Relaxed point defects in InSn5Cu11BeMg2Te20 (I-4)

Each is one defect in a periodic cell, named by the atoms that it adds and removes. Nearby atoms may have rearranged, and its site needn't be the most stable one. Unless it was free, the lattice is the bulk crystal's, which may come from another functional.

One interstitial H atom (Be2Cu22HIn2Mg4Sn10Te40), relaxed in r2SCAN with the lattice free:
81
Lattice="-6.1674 6.1694 0 12.3359 0.0011 0.0009 15.4164 -15.4258 -30.7748" pbc="T T T"
Sn 12.327 -12.335 -30.732
Sn 18.488 -12.331 -30.739
In 15.405 -9.251 -30.723
In 21.579 -9.251 -30.696
Te 16.94 -13.901 -28.89
Te 23.117 -13.892 -28.915
Te 13.869 -10.781 -28.91
Te 20.047 -10.77 -28.891
Cu 15.4 -12.336 -27.525
Cu 21.586 -12.336 -27.527
Cu 12.324 -9.261 -27.482
Cu 18.495 -9.24 -27.485
Te 17.032 -10.892 -26.178
Te 23.209 -10.906 -26.158
Te 7.607 -7.595 -26.158
Te 13.786 -7.607 -26.176
Sn 15.408 -9.25 -24.577
Sn 21.575 -9.25 -24.583
Cu 12.324 -6.165 -24.603
Cu 18.492 -6.165 -24.569
Te 13.676 -10.792 -22.988
Te 19.837 -10.796 -23.003
Te 10.976 -7.704 -23.004
Te 17.138 -7.708 -22.987
Mg 9.245 -6.168 -21.485
Mg 15.402 -6.163 -21.484
Cu 18.492 -9.255 -21.423
Cu 12.322 -9.244 -21.424
Te 13.9 -7.879 -19.899
Te 20.068 -7.881 -19.905
Te 4.579 -4.451 -19.906
Te 10.747 -4.453 -19.899
Sn 12.324 -6.166 -18.338
Sn 18.491 -6.166 -18.344
Cu 9.24 -3.082 -18.295
Cu 15.407 -3.081 -18.301
Te 10.728 -7.84 -16.724
Te 16.899 -7.837 -16.721
Te 7.747 -4.496 -16.721
Te 13.919 -4.492 -16.722
Cu 9.239 -6.169 -15.41
Cu 15.409 -6.164 -15.409
Be 6.153 -3.082 -15.413
Be 12.326 -3.08 -15.412
Te 4.745 -4.68 -14.086
Te 10.916 -4.683 -14.094
Te 7.563 -1.481 -14.095
Te 13.737 -1.484 -14.086
Cu 6.161 -6.162 -12.518
Cu 12.325 -6.165 -12.517
Sn 9.238 -3.082 -12.502
Sn 15.405 -3.084 -12.479
Te 7.538 -4.653 -10.909
Te 13.691 -4.661 -10.899
Te 4.788 -1.507 -10.905
Te 10.947 -1.51 -10.924
Cu 6.187 -3.057 -9.396
Cu 12.29 -3.093 -9.396
Mg 3.093 0.019 -9.344
Mg 9.239 -0.017 -9.347
Te 7.726 -1.752 -7.785
Te 13.82 -1.682 -7.848
Te -1.511 1.7 -7.837
Te 4.584 1.769 -7.787
Cu 8.965 2.787 -6.499
Sn 6.248 0.095 -6.262
Cu 9.241 -3.075 -6.148
Sn 12.305 -0.014 -6.138
H 3.816 -2.261 -5.704
Te 10.663 -1.641 -4.551
Te 1.642 1.629 -4.576
Te 7.819 1.646 -4.544
Te 4.69 -1.451 -4.402
Cu 9.256 0.004 -3.183
Cu 0.03 3.032 -3.169
Cu 6.166 3.11 -3.222
Cu 3.033 0.048 -3.126
Te 4.673 1.532 -1.797
Te 10.798 1.524 -1.776
Te 7.677 4.64 -1.778
Te 1.491 4.675 -1.805
